Relaxed structures from a DFT study of an O vacancy in amorphous In-Zn oxide (In:Zn = 1:2)

They can include metastable forms and reference structures, such as a clean host or a free molecule. Learned potentials proposed many of the starting structures, and made any amorphous part.

A periodic cell (In24O83Zn48, charge +2), relaxed in r2SCAN:
155
Lattice="12.4829 0 0 0 12.4829 0 0 0 12.4829" pbc="T T T"
Zn 2.817 0.155 0.096
O 12.22 11.944 0.081
In 4.888 7.978 0.317
O 8.124 3.768 0.538
O 11.652 3.008 0.596
O 2.385 4.557 0.567
O 9.378 0.818 0.684
In 8.3 9.006 0.658
Zn 11.332 1.087 0.837
O 8.947 6.855 0.819
O 11.567 8.438 0.799
O 7.489 11.072 0.819
Zn 5.593 11.405 0.857
O 2.356 1.73 1.023
O 2.825 7.842 0.983
O 2.327 10.913 1.004
O 5.164 2.816 1.173
Zn 10.002 3.868 1.19
O 5.694 6.062 1.218
Zn 4.256 4.58 1.402
O 11.209 5.55 1.385
In 0.538 4.502 1.553
O 5.173 9.643 1.753
Zn 6.869 3.177 2.056
In 0.583 11.466 2.11
Zn 3.892 1.708 2.227
In 8.323 12.283 2.321
Zn 12.391 7.923 2.397
O 4.792 12.418 2.489
O 12.228 0.821 2.625
O 8.452 8.88 2.723
In 9.507 6.301 2.84
O 1.001 6.408 2.84
In 3.538 10.687 2.797
Zn 2.772 7.294 2.855
O 10.036 11.472 3.043
O 7.476 1.548 3.087
O 9.62 4.115 3.078
O 3.728 5.587 3.092
Zn 5.709 6.104 3.248
Zn 6.6 9.438 3.183
O 12.392 9.784 3.215
Zn 1.233 1.762 3.441
O 0.642 3.712 3.449
O 6.292 4.291 3.549
In 10.203 9.556 3.738
O 2.004 11.857 3.671
O 3.063 2.411 3.845
O 10.923 7.517 3.777
O 2.942 8.965 3.905
Zn 5.938 0.523 3.987
O 7.02 11.263 3.965
Zn 10.984 0.275 4.057
Zn 8.712 2.671 4.101
Zn 11.299 3.623 4.078
O 5.771 7.879 4.072
In 2.633 4.433 4.403
Zn 0.11 6.053 4.534
O 8.362 6.338 4.524
Zn 1.163 9.345 4.697
O 10.464 2.014 4.757
Zn 4.334 8.546 5.298
O 5.375 1.525 5.534
In 5.977 3.711 5.5
O 11.075 4.99 5.483
Zn 7.021 7.318 5.455
Zn 1.212 12.141 5.451
O 1.033 1.622 5.572
O 0.516 7.729 5.629
O 8.003 3.182 5.838
Zn 7.36 10.848 5.793
O 11.62 12.141 5.788
O 1.356 5.129 5.899
Zn 11.101 7.715 5.851
O 10.162 9.523 5.867
In 3.146 1.846 5.964
O 3.945 3.883 6.045
In 8.993 5.159 6.125
O 3.808 6.946 6.216
O 1.09 10.403 6.332
O 7.171 9.047 6.454
In 11.529 1.594 6.575
O 6.736 5.6 6.578
O 4.569 9.987 6.617
O 3.24 12.418 6.784
Zn 5.208 0.002 6.899
Zn 11.591 10.564 6.869
Zn 7.976 1.59 6.993
Zn 12.255 4.762 7.042
In 1.888 6.902 7.001
O 9.848 6.963 7.05
O 7.183 12.253 7.093
Zn 8.873 8.617 7.178
Zn 5.119 6.278 7.451
In 2.763 10.443 7.542
O 9.781 1.359 7.731
O 11.952 3.132 7.949
Zn 3.362 4.177 7.925
Zn 5.872 9.421 7.974
O 2.668 2.378 8.124
O 9.116 4.728 8.246
O 12.352 6.298 8.384
O 2.076 8.557 8.419
O 5.207 4.497 8.621
O 7.387 2.498 8.73
Zn 7.21 4.619 8.669
O 2.657 5.778 8.685
O 11.416 9.918 8.657
O 5.146 0.772 8.779
O 5.321 7.694 8.819
Zn 9.453 2.962 8.882
Zn 3.271 0.686 9.108
In 10.231 6.354 9.059
O 8.458 8.236 9.091
O 12.286 0.414 9.15
In 0.873 2.244 9.207
Zn 5.468 2.593 9.228
Zn 10.388 0.53 9.426
In 7.032 12.457 9.366
In 0.25 8.456 9.549
O 6.097 10.583 9.497
O 2.741 11.29 9.465
Zn 1.01 5.442 9.784
In 3.419 7.589 9.804
In 9.695 9.706 9.865
O 9.002 11.751 9.897
Zn 6.861 7.601 10.027
O 10.857 7.917 10.399
O 6.946 5.569 10.453
Zn 4.471 10.838 10.498
O 10.081 2.233 10.569
Zn 4.987 4.879 10.597
In 0.866 11.803 10.553
O 0.866 3.738 10.667
O 2.064 1.096 10.751
O 1.353 7.072 10.845
O 4.414 3.024 10.918
O 10.557 5.256 10.863
O 0.662 9.831 11.134
Zn 11.41 3.552 11.189
O 3.848 9.147 11.246
O 7.135 0.971 11.308
O 4.153 6.379 11.38
Zn 8.568 2.186 11.847
Zn 2.488 2.877 11.849
O 9.632 10.085 11.937
Zn 8.656 11.935 11.89
O 4.605 12.261 11.928
Zn 5.414 1.681 11.98
O 6.848 8.047 11.959
In 10.878 6.809 12.216
Zn 2.372 6.321 12.309
Zn 2.169 9.324 12.306
Zn 11.55 10.1 12.39
In 7.381 5.737 12.464

A periodic cell (In24O83Zn48, charge +2), relaxed in HSE06:
155
Lattice="12.4829 0 0 0 12.4829 0 0 0 12.4829" pbc="T T T"
Zn 2.817 0.145 0.083
O 12.23 11.934 0.103
In 4.878 7.976 0.305
O 8.117 3.78 0.537
O 11.651 3.011 0.615
O 2.347 4.57 0.564
O 9.38 0.809 0.694
O 11.642 8.405 0.728
In 8.284 9.012 0.659
O 8.939 6.854 0.824
O 7.489 11.081 0.829
Zn 11.339 1.083 0.854
Zn 5.586 11.399 0.875
O 2.367 1.725 0.997
O 2.834 7.841 0.974
O 2.324 10.909 1.01
O 5.153 2.807 1.191
Zn 9.996 3.875 1.194
O 5.681 6.05 1.196
Zn 4.233 4.568 1.382
O 11.198 5.555 1.377
In 0.522 4.519 1.566
O 5.164 9.634 1.753
Zn 6.855 3.18 2.064
In 0.596 11.469 2.117
Zn 3.868 1.694 2.229
In 8.32 12.282 2.325
Zn 12.356 7.929 2.385
O 4.771 12.402 2.502
O 12.233 0.805 2.644
O 8.452 8.908 2.709
In 9.512 6.289 2.842
O 0.983 6.419 2.817
Zn 2.757 7.282 2.836
In 3.529 10.668 2.79
O 7.487 1.546 3.085
O 9.616 4.118 3.08
O 3.709 5.569 3.08
O 9.993 11.483 3.107
Zn 5.684 6.096 3.225
Zn 6.594 9.437 3.187
O 12.367 9.793 3.199
Zn 1.195 1.791 3.484
O 0.628 3.737 3.454
O 6.298 4.299 3.563
In 10.188 9.564 3.749
O 2 11.806 3.679
O 10.9 7.536 3.754
O 3.044 2.406 3.853
O 2.933 8.952 3.889
Zn 5.941 0.519 3.978
O 7.008 11.264 3.974
Zn 10.988 0.276 4.079
Zn 8.715 2.67 4.113
Zn 11.282 3.642 4.094
O 5.773 7.863 4.063
In 2.661 4.421 4.411
Zn 0.149 6.056 4.528
O 8.399 6.345 4.539
Zn 1.151 9.339 4.685
O 10.475 2.021 4.774
Zn 4.319 8.514 5.282
Zn 7.032 7.318 5.438
Zn 1.199 12.131 5.445
O 5.384 1.535 5.524
In 5.989 3.715 5.502
O 11.079 5.026 5.483
O 1.042 1.603 5.582
O 0.507 7.721 5.631
O 8.007 3.197 5.842
Zn 11.077 7.684 5.831
Zn 7.354 10.864 5.803
O 11.62 12.145 5.815
O 1.383 5.131 5.878
O 10.178 9.51 5.866
In 3.148 1.833 5.96
O 3.961 3.861 6.038
In 8.997 5.171 6.141
O 3.794 6.921 6.21
O 1.101 10.399 6.328
O 7.179 9.052 6.425
In 11.518 1.584 6.587
O 6.742 5.603 6.584
O 4.545 9.936 6.613
O 3.279 12.424 6.808
Zn 5.238 0.07 6.928
Zn 11.602 10.543 6.873
Zn 7.978 1.612 7.025
Zn 12.287 4.732 7.007
In 1.885 6.901 7
O 9.841 6.974 7.085
O 7.196 12.264 7.118
Zn 8.872 8.632 7.191
Zn 5.111 6.279 7.453
In 2.771 10.436 7.527
O 9.784 1.38 7.75
O 12.002 3.108 7.919
Zn 3.373 4.166 7.92
Zn 5.875 9.4 7.955
O 2.673 2.37 8.115
O 9.143 4.738 8.247
O 12.381 6.261 8.357
O 2.061 8.549 8.416
O 5.204 4.505 8.623
O 7.392 2.571 8.724
Zn 7.215 4.657 8.656
O 2.668 5.777 8.669
O 11.428 9.925 8.678
O 5.175 0.792 8.813
O 5.309 7.688 8.824
Zn 9.423 2.971 8.911
In 10.318 6.299 9.037
Zn 3.285 0.669 9.075
O 8.379 8.388 9.081
O 12.279 0.424 9.177
In 0.892 2.225 9.193
Zn 5.5 2.608 9.266
Zn 10.378 0.551 9.442
O 2.73 11.28 9.439
In 7.021 12.407 9.392
O 6.053 10.581 9.477
In 0.253 8.466 9.562
Zn 1.035 5.432 9.775
In 3.411 7.591 9.792
In 9.708 9.713 9.871
O 9.002 11.753 9.918
Zn 6.86 7.631 10.037
O 10.838 7.89 10.357
O 6.958 5.597 10.462
Zn 4.445 10.832 10.498
In 0.87 11.801 10.534
O 10.079 2.246 10.585
O 0.881 3.713 10.641
Zn 4.994 4.903 10.581
O 2.072 1.069 10.732
O 1.355 7.073 10.821
O 4.429 3.044 10.936
O 10.62 5.253 10.86
O 0.665 9.848 11.121
Zn 11.438 3.536 11.203
O 3.836 9.136 11.24
O 7.131 0.978 11.29
O 4.144 6.39 11.368
Zn 2.483 2.875 11.842
Zn 8.562 2.18 11.859
O 9.632 10.06 11.944
Zn 8.662 11.931 11.902
O 4.611 12.249 11.934
Zn 5.403 1.675 11.985
O 6.837 8.057 11.981
In 10.858 6.807 12.204
Zn 2.37 6.332 12.295
Zn 2.166 9.326 12.305
Zn 11.553 10.1 12.387
In 7.373 5.742 12.468

A periodic cell (In24O83Zn48, charge +2), relaxed in r2SCAN:
155
Lattice="12.4829 0 0 0 12.4829 0 0 0 12.4829" pbc="T T T"
O 12.295 11.909 0.064
In 4.913 7.925 0.312
O 11.561 2.951 0.63
O 7.987 3.679 0.603
O 2.337 4.537 0.58
In 8.474 8.99 0.634
Zn 11.476 1.001 0.837
O 8.979 6.803 0.767
O 7.498 11.139 0.796
Zn 5.594 11.416 0.839
O 9.468 0.908 0.921
O 2.844 7.794 0.945
O 11.268 8.491 0.886
O 2.241 1.669 0.962
O 2.337 10.879 1.045
O 5.029 2.782 1.145
O 5.682 6.049 1.167
Zn 9.653 2.932 1.267
Zn 4.202 4.57 1.402
O 11.395 5.725 1.399
In 0.463 4.388 1.523
O 5.154 9.635 1.702
Zn 6.751 3.068 2.034
Zn 3.761 1.651 2.18
In 0.611 11.381 2.176
Zn 12.299 7.738 2.3
In 8.316 12.219 2.398
O 4.749 12.419 2.461
O 12.241 0.729 2.681
In 9.63 6.042 2.692
O 8.428 8.945 2.693
Zn 2.79 7.286 2.832
In 3.561 10.667 2.814
O 1.058 6.404 2.918
O 9.688 3.89 2.985
O 7.431 1.506 3.131
O 3.737 5.572 3.101
Zn 6.578 9.424 3.108
Zn 5.732 6.048 3.207
O 12.401 9.666 3.193
O 9.993 11.399 3.194
Zn 1.183 1.712 3.526
O 0.612 3.68 3.458
O 6.218 4.213 3.506
In 10.23 9.44 3.71
O 2.022 11.802 3.731
O 3.017 2.371 3.845
O 10.888 7.399 3.784
O 2.963 8.934 3.92
O 6.929 11.255 3.932
Zn 5.859 0.525 3.975
O 5.735 7.852 3.997
Zn 10.999 0.195 4.127
Zn 11.284 3.537 4.122
Zn 8.697 2.588 4.154
In 2.579 4.405 4.345
O 8.378 6.205 4.331
Zn 0.092 6.033 4.538
Zn 1.141 9.226 4.672
O 10.457 1.932 4.825
Zn 7.125 7.326 5.249
Zn 4.36 8.509 5.279
In 5.92 3.69 5.464
O 11.018 4.958 5.492
Zn 1.281 12.083 5.531
O 5.268 1.447 5.573
O 1.002 1.621 5.619
O 0.465 7.667 5.692
Zn 7.336 10.895 5.739
Zn 11.032 7.599 5.846
O 11.698 12.063 5.848
O 7.93 3.145 5.851
O 1.372 5.102 5.925
O 10.258 9.475 5.895
In 3.111 1.855 5.993
O 3.904 3.899 6.027
In 8.883 5.154 6.08
O 7.175 9.035 6.276
O 1.116 10.263 6.326
O 6.689 5.628 6.353
O 3.832 7.125 6.499
In 11.544 1.491 6.635
O 4.587 10.119 6.563
Zn 11.672 10.467 6.92
Zn 5.102 12.345 6.876
O 3.037 12.405 6.861
Zn 12.249 4.739 7.001
Zn 7.916 1.58 7.056
In 1.843 6.873 7.063
O 9.692 6.976 7.052
Zn 8.871 8.753 7.138
O 7.133 12.209 7.111
Zn 5.307 6.302 7.482
In 2.749 10.31 7.545
O 9.74 1.432 7.717
Zn 5.914 9.42 7.801
Zn 3.346 4.263 7.897
O 11.888 3.154 7.989
O 2.657 2.431 8.148
O 8.992 4.724 8.216
O 12.302 6.262 8.377
O 5.205 4.528 8.621
O 2.057 8.461 8.562
Zn 9.937 3.147 8.683
O 4.991 0.572 8.783
O 7.123 2.302 8.753
Zn 7.194 4.319 8.794
O 2.555 5.757 8.809
O 5.511 7.75 8.835
O 11.682 10.148 8.858
Zn 3.094 0.556 9
In 10.191 6.346 9.006
O 8.387 8.762 8.994
O 12.132 0.513 9.122
Zn 5.167 2.474 9.134
In 0.86 2.239 9.257
In 6.949 0.005 9.382
O 2.645 11.142 9.446
Zn 10.237 0.705 9.502
O 6.064 10.489 9.529
In 3.619 7.529 9.7
In 0.244 8.37 9.683
Zn 0.883 5.376 9.848
In 9.813 9.922 9.883
O 8.921 11.893 9.972
Zn 6.799 8.674 10.12
O 10.729 7.96 10.295
In 0.68 11.644 10.351
O 9.841 2.422 10.509
Zn 4.376 10.848 10.484
O 1.944 0.927 10.673
O 0.744 3.667 10.742
Zn 4.947 4.723 10.672
O 6.965 4.612 10.759
O 10.469 5.275 10.8
O 4.22 2.908 10.859
Zn 7.983 2.796 11.22
O 0.744 6.817 11.192
O 3.892 9.071 11.201
O 0.68 9.738 11.238
O 7.048 1.058 11.328
Zn 11.237 3.575 11.3
O 4.091 6.3 11.329
Zn 2.402 2.854 11.86
O 6.902 8.063 11.937
O 9.659 10.244 11.94
O 4.519 12.212 11.922
Zn 5.271 1.637 11.979
Zn 8.594 12.253 11.973
In 11.038 6.799 12.122
Zn 2.289 6.305 12.267
Zn 2.247 9.331 12.329
Zn 2.658 0.09 12.474
In 7.421 5.692 12.466
Zn 11.551 10.118 12.482

A periodic cell (In24O83Zn48, charge +2), relaxed in HSE06:
155
Lattice="12.4829 0 0 0 12.4829 0 0 0 12.4829" pbc="T T T"
In 7.412 5.672 0.005
O 12.297 11.898 0.106
In 4.909 7.925 0.296
O 11.568 2.956 0.642
O 7.978 3.67 0.599
O 2.306 4.545 0.58
In 8.458 8.98 0.627
O 8.953 6.795 0.773
O 11.288 8.473 0.842
O 7.498 11.155 0.811
O 9.472 0.901 0.938
Zn 11.478 1.002 0.863
O 2.253 1.662 0.95
O 2.857 7.793 0.93
Zn 5.589 11.408 0.857
O 2.338 10.873 1.05
O 5.02 2.776 1.162
O 5.667 6.047 1.151
Zn 9.651 2.936 1.268
Zn 4.178 4.558 1.399
O 11.364 5.715 1.38
In 0.448 4.418 1.537
O 5.147 9.623 1.703
Zn 6.741 3.067 2.045
Zn 3.747 1.64 2.19
In 0.626 11.388 2.179
Zn 12.271 7.763 2.299
In 8.311 12.219 2.406
O 4.73 12.403 2.474
O 12.249 0.716 2.703
In 9.627 6.047 2.692
O 8.434 8.967 2.674
Zn 2.771 7.278 2.811
In 3.556 10.648 2.808
O 1.032 6.419 2.881
O 9.674 3.899 2.985
O 7.437 1.503 3.135
O 3.712 5.558 3.098
Zn 6.578 9.422 3.107
Zn 5.701 6.049 3.192
O 12.375 9.69 3.184
O 9.932 11.413 3.286
O 0.604 3.708 3.461
O 6.212 4.222 3.517
Zn 1.153 1.743 3.555
In 10.215 9.451 3.721
O 2.022 11.755 3.737
O 10.869 7.419 3.765
O 3.001 2.371 3.854
O 2.956 8.922 3.906
O 6.914 11.252 3.94
Zn 5.861 0.516 3.972
O 5.739 7.844 4.002
Zn 11.008 0.193 4.145
Zn 11.265 3.56 4.122
Zn 8.699 2.589 4.163
O 8.405 6.21 4.347
In 2.598 4.391 4.36
Zn 0.129 6.038 4.529
Zn 1.134 9.233 4.663
O 10.468 1.943 4.83
Zn 7.127 7.32 5.246
Zn 4.343 8.492 5.275
In 5.929 3.697 5.464
O 11.022 4.982 5.488
Zn 1.289 12.079 5.531
O 5.267 1.456 5.564
O 1.012 1.614 5.628
O 0.466 7.662 5.687
Zn 7.345 10.896 5.742
Zn 11.021 7.582 5.822
O 7.929 3.153 5.857
O 1.391 5.106 5.908
O 10.263 9.463 5.893
O 11.712 12.072 5.869
In 3.116 1.849 5.993
O 3.917 3.881 6.027
In 8.886 5.162 6.089
O 7.188 9.039 6.276
O 1.125 10.261 6.328
O 6.695 5.625 6.36
O 3.814 7.104 6.49
In 11.543 1.494 6.625
O 4.568 10.085 6.569
Zn 11.675 10.457 6.916
O 3.062 12.407 6.856
Zn 5.116 12.383 6.89
Zn 12.265 4.721 6.978
Zn 7.926 1.589 7.076
In 1.836 6.872 7.063
O 9.7 6.971 7.065
Zn 8.876 8.739 7.147
O 7.134 12.214 7.118
Zn 5.295 6.3 7.474
In 2.75 10.313 7.54
O 9.756 1.426 7.717
Zn 5.914 9.417 7.793
Zn 3.349 4.248 7.902
O 11.905 3.132 7.969
O 2.642 2.422 8.143
O 9.016 4.724 8.212
O 12.317 6.231 8.352
O 5.212 4.521 8.615
O 2.048 8.457 8.562
Zn 9.952 3.141 8.68
O 5.011 0.593 8.797
O 7.156 2.317 8.776
Zn 7.211 4.337 8.796
O 2.565 5.761 8.794
O 5.497 7.749 8.832
O 11.665 10.137 8.859
Zn 3.111 0.561 8.995
In 10.239 6.325 8.991
O 8.376 8.808 8.995
O 12.136 0.51 9.166
Zn 5.207 2.484 9.161
In 0.861 2.225 9.252
O 2.647 11.146 9.428
In 6.953 12.471 9.39
Zn 10.232 0.706 9.505
O 6.054 10.497 9.521
In 3.611 7.532 9.689
In 0.247 8.391 9.691
Zn 0.893 5.382 9.84
In 9.814 9.919 9.885
O 8.92 11.893 9.989
Zn 6.79 8.676 10.114
O 10.738 7.947 10.267
In 0.7 11.654 10.358
O 9.855 2.43 10.507
Zn 4.373 10.845 10.482
O 1.952 0.918 10.664
O 0.754 3.657 10.716
Zn 4.955 4.737 10.658
O 6.973 4.637 10.762
O 10.512 5.277 10.786
O 4.232 2.921 10.867
Zn 7.986 2.796 11.201
O 0.756 6.831 11.169
O 3.886 9.065 11.19
O 0.684 9.763 11.227
O 7.041 1.062 11.317
Zn 11.257 3.57 11.307
O 4.085 6.308 11.309
Zn 2.395 2.857 11.86
O 6.887 8.086 11.942
O 9.643 10.21 11.933
O 4.527 12.203 11.926
Zn 5.263 1.636 11.986
Zn 8.575 12.267 11.984
In 11.036 6.796 12.108
Zn 2.293 6.309 12.256
Zn 2.252 9.335 12.325
Zn 2.67 0.084 12.476
Zn 11.537 10.12 12.467

A periodic cell (In24O83Zn48, charge +2), relaxed in r2SCAN:
155
Lattice="12.4829 0 0 0 12.4829 0 0 0 12.4829" pbc="T T T"
In 7.377 5.707 0.031
Zn 2.797 0.132 0.119
O 12.207 11.909 0.066
In 4.885 7.956 0.323
O 8.137 3.736 0.546
O 11.671 2.983 0.626
O 2.388 4.521 0.584
O 9.377 0.806 0.677
In 8.292 8.981 0.674
Zn 11.32 1.052 0.819
O 8.947 6.836 0.843
O 11.581 8.412 0.809
O 7.487 11.045 0.839
Zn 5.594 11.383 0.866
O 2.821 7.805 0.99
O 2.31 10.877 1.004
O 2.353 1.688 1.126
O 5.18 2.792 1.179
Zn 10.007 3.814 1.218
O 5.677 6.039 1.238
Zn 4.26 4.548 1.43
O 11.199 5.527 1.39
In 0.536 4.525 1.573
O 5.167 9.62 1.756
Zn 6.894 3.142 2.066
In 0.55 11.4 2.101
Zn 3.988 1.667 2.262
In 8.336 12.262 2.326
Zn 12.393 7.899 2.412
O 4.818 12.369 2.522
O 12.228 0.779 2.591
O 8.446 8.872 2.737
In 3.527 10.652 2.797
In 9.532 6.257 2.853
O 0.992 6.374 2.864
Zn 2.776 7.255 2.864
O 10.064 11.441 3.008
O 7.493 1.521 3.108
Zn 1.356 1.73 3.08
O 9.643 4.075 3.1
O 3.713 5.54 3.119
Zn 6.596 9.43 3.194
O 12.392 9.745 3.24
Zn 5.699 6.072 3.27
O 0.667 3.636 3.425
O 6.296 4.258 3.546
O 1.995 11.849 3.636
O 3.069 2.352 3.85
O 10.934 7.493 3.791
In 10.194 9.535 3.752
O 2.935 8.93 3.913
Zn 10.985 0.271 4.029
Zn 5.97 0.482 4.027
O 7.052 11.239 3.99
Zn 8.723 2.646 4.138
Zn 11.338 3.575 4.104
O 5.752 7.865 4.056
In 2.602 4.368 4.411
O 8.387 6.345 4.523
Zn 0.09 6.041 4.561
Zn 1.165 9.308 4.72
O 10.475 1.983 4.777
Zn 4.328 8.495 5.314
Zn 7.014 7.315 5.425
Zn 1.159 12.136 5.381
O 5.372 1.507 5.543
In 5.965 3.692 5.505
O 11.058 4.954 5.495
O 1.025 1.583 5.694
O 0.513 7.704 5.663
O 11.591 12.086 5.749
Zn 7.38 10.842 5.828
O 7.996 3.161 5.866
O 1.336 5.096 5.909
Zn 11.09 7.691 5.864
O 10.147 9.49 5.878
In 3.122 1.799 5.966
O 3.923 3.833 6.051
In 8.942 5.146 6.143
O 3.834 6.894 6.248
O 1.093 10.412 6.32
O 6.709 5.597 6.471
O 7.164 9.033 6.465
In 11.562 1.531 6.58
O 4.551 9.927 6.633
O 3.283 12.406 6.85
Zn 5.24 0.019 6.937
Zn 11.591 10.532 6.863
In 1.911 6.863 7.007
Zn 8.008 1.61 7.07
Zn 12.232 4.76 7.056
O 9.838 6.928 7.059
O 7.201 12.255 7.115
Zn 8.854 8.575 7.185
Zn 5.188 6.238 7.478
In 2.754 10.428 7.539
O 9.822 1.339 7.742
Zn 3.389 4.164 7.924
O 11.885 3.137 8.008
Zn 5.863 9.411 7.995
O 2.663 2.373 8.167
O 9.111 4.688 8.27
O 12.337 6.277 8.407
O 2.076 8.529 8.416
O 5.261 4.452 8.628
O 2.663 5.744 8.703
O 11.409 9.89 8.652
O 5.108 0.706 8.842
O 7.332 2.358 8.81
Zn 9.889 3.03 8.783
O 5.341 7.664 8.836
Zn 7.304 4.368 8.908
Zn 3.22 0.635 9.073
In 10.201 6.359 9.077
O 8.479 8.17 9.111
O 12.288 0.407 9.156
In 0.872 2.233 9.235
Zn 5.373 2.539 9.214
In 7.04 12.481 9.39
Zn 10.381 0.507 9.456
In 0.252 8.427 9.544
O 6.115 10.578 9.512
O 2.717 11.255 9.481
Zn 1.011 5.426 9.795
In 3.428 7.572 9.802
In 9.687 9.684 9.867
O 9.006 11.728 9.912
Zn 6.87 7.546 10.045
O 10.864 7.908 10.418
O 6.957 5.509 10.506
Zn 4.478 10.833 10.503
O 10.12 2.234 10.56
Zn 4.981 4.848 10.6
In 0.855 11.776 10.562
O 0.868 3.726 10.689
O 2.05 1.071 10.809
O 4.389 3.003 10.946
O 10.555 5.242 10.869
O 1.368 7.054 10.852
O 0.655 9.799 11.132
Zn 11.425 3.555 11.243
O 3.854 9.13 11.249
O 7.141 0.932 11.361
O 4.163 6.358 11.379
Zn 8.58 2.174 11.805
Zn 2.483 2.848 11.879
O 9.619 10.051 11.943
Zn 8.645 11.908 11.904
Zn 5.416 1.656 11.978
O 6.849 8.006 11.973
O 4.59 12.246 11.957
In 10.866 6.794 12.227
Zn 2.388 6.283 12.304
Zn 2.165 9.286 12.299
Zn 11.54 10.06 12.374

A periodic cell (In24O83Zn48, charge +2), relaxed in HSE06:
155
Lattice="12.4829 0 0 0 12.4829 0 0 0 12.4829" pbc="T T T"
In 7.371 5.709 0.042
Zn 2.796 0.126 0.119
O 12.218 11.895 0.083
In 4.879 7.956 0.31
O 8.13 3.741 0.545
O 11.668 2.988 0.635
O 2.354 4.532 0.579
O 9.378 0.797 0.676
In 8.279 8.984 0.676
Zn 11.323 1.045 0.823
O 11.634 8.387 0.754
O 7.487 11.051 0.849
O 8.936 6.832 0.855
Zn 5.587 11.376 0.887
O 2.835 7.803 0.98
O 2.307 10.873 1.008
O 2.358 1.686 1.128
O 5.169 2.779 1.197
Zn 9.999 3.816 1.222
O 5.664 6.027 1.222
Zn 4.241 4.536 1.421
O 11.187 5.532 1.38
In 0.521 4.552 1.58
O 5.158 9.611 1.756
Zn 6.884 3.139 2.073
In 0.559 11.396 2.107
Zn 3.982 1.65 2.279
In 8.338 12.261 2.325
Zn 12.357 7.908 2.403
O 4.802 12.35 2.541
O 12.233 0.763 2.595
O 8.445 8.9 2.723
O 0.975 6.388 2.843
Zn 2.763 7.243 2.846
In 3.517 10.632 2.791
In 9.536 6.244 2.859
Zn 1.344 1.767 3.023
O 7.508 1.516 3.106
O 9.641 4.077 3.102
O 3.692 5.52 3.115
O 10.032 11.454 3.056
Zn 6.591 9.43 3.198
O 12.368 9.754 3.228
Zn 5.674 6.064 3.255
O 0.662 3.655 3.417
O 6.295 4.261 3.555
O 1.988 11.797 3.642
O 10.91 7.51 3.771
In 10.179 9.545 3.758
O 3.045 2.34 3.861
O 2.926 8.918 3.9
Zn 10.996 0.274 4.043
Zn 5.982 0.472 4.026
O 7.048 11.237 4.004
Zn 11.332 3.585 4.114
O 5.753 7.855 4.054
Zn 8.73 2.644 4.151
In 2.614 4.349 4.42
O 8.409 6.346 4.531
Zn 0.125 6.047 4.558
Zn 1.157 9.311 4.711
O 10.487 1.989 4.788
Zn 4.312 8.474 5.305
Zn 7.022 7.316 5.414
Zn 1.152 12.137 5.375
O 5.38 1.518 5.531
In 5.971 3.695 5.503
O 11.062 4.981 5.487
O 1.029 1.57 5.738
O 0.506 7.7 5.664
Zn 11.069 7.671 5.841
Zn 7.388 10.85 5.841
O 11.592 12.09 5.765
O 7.998 3.174 5.871
O 1.354 5.098 5.895
O 10.154 9.482 5.871
In 3.117 1.79 5.968
O 3.931 3.811 6.046
In 8.94 5.156 6.152
O 3.823 6.879 6.249
O 1.102 10.412 6.317
O 6.707 5.596 6.465
O 7.174 9.037 6.462
In 11.561 1.526 6.584
O 4.524 9.892 6.635
Zn 11.598 10.518 6.86
O 3.313 12.413 6.86
Zn 5.261 0.08 6.957
Zn 12.244 4.751 7.036
In 1.909 6.867 7.003
Zn 8.016 1.63 7.096
O 9.832 6.929 7.073
O 7.211 12.266 7.132
Zn 8.857 8.579 7.197
Zn 5.186 6.24 7.477
In 2.756 10.432 7.531
O 9.834 1.347 7.747
Zn 3.396 4.156 7.921
O 11.9 3.128 7.994
Zn 5.852 9.4 7.983
O 2.661 2.37 8.176
O 9.127 4.699 8.27
O 12.342 6.259 8.393
O 2.068 8.526 8.412
O 5.263 4.454 8.629
O 2.667 5.745 8.685
O 11.407 9.881 8.657
O 7.349 2.386 8.825
Zn 9.904 3.038 8.784
O 5.338 7.659 8.843
O 5.127 0.722 8.866
Zn 7.316 4.388 8.914
Zn 3.232 0.633 9.06
In 10.238 6.35 9.066
O 8.47 8.215 9.121
O 12.288 0.416 9.188
In 0.876 2.225 9.225
Zn 5.405 2.549 9.246
In 7.038 12.456 9.398
Zn 10.373 0.52 9.463
In 0.257 8.436 9.549
O 6.096 10.583 9.497
O 2.711 11.259 9.464
Zn 1.022 5.428 9.782
In 3.423 7.575 9.79
In 9.7 9.682 9.874
O 9.008 11.72 9.921
Zn 6.874 7.556 10.053
O 10.869 7.896 10.401
O 6.963 5.52 10.524
Zn 4.468 10.833 10.501
O 10.123 2.247 10.564
Zn 4.986 4.863 10.59
In 0.863 11.781 10.558
O 0.871 3.714 10.665
O 2.053 1.058 10.814
O 1.381 7.06 10.829
O 10.578 5.251 10.864
O 4.401 3.016 10.964
O 0.661 9.816 11.114
O 3.85 9.124 11.239
O 7.14 0.93 11.348
Zn 11.438 3.558 11.251
O 4.161 6.369 11.364
Zn 8.578 2.169 11.8
Zn 2.474 2.85 11.875
O 9.613 10.029 11.946
Zn 8.638 11.902 11.908
Zn 5.41 1.647 11.984
O 6.843 8.012 11.992
O 4.592 12.239 11.97
In 10.841 6.795 12.221
Zn 2.394 6.292 12.289
Zn 2.168 9.288 12.291
Zn 11.541 10.055 12.361
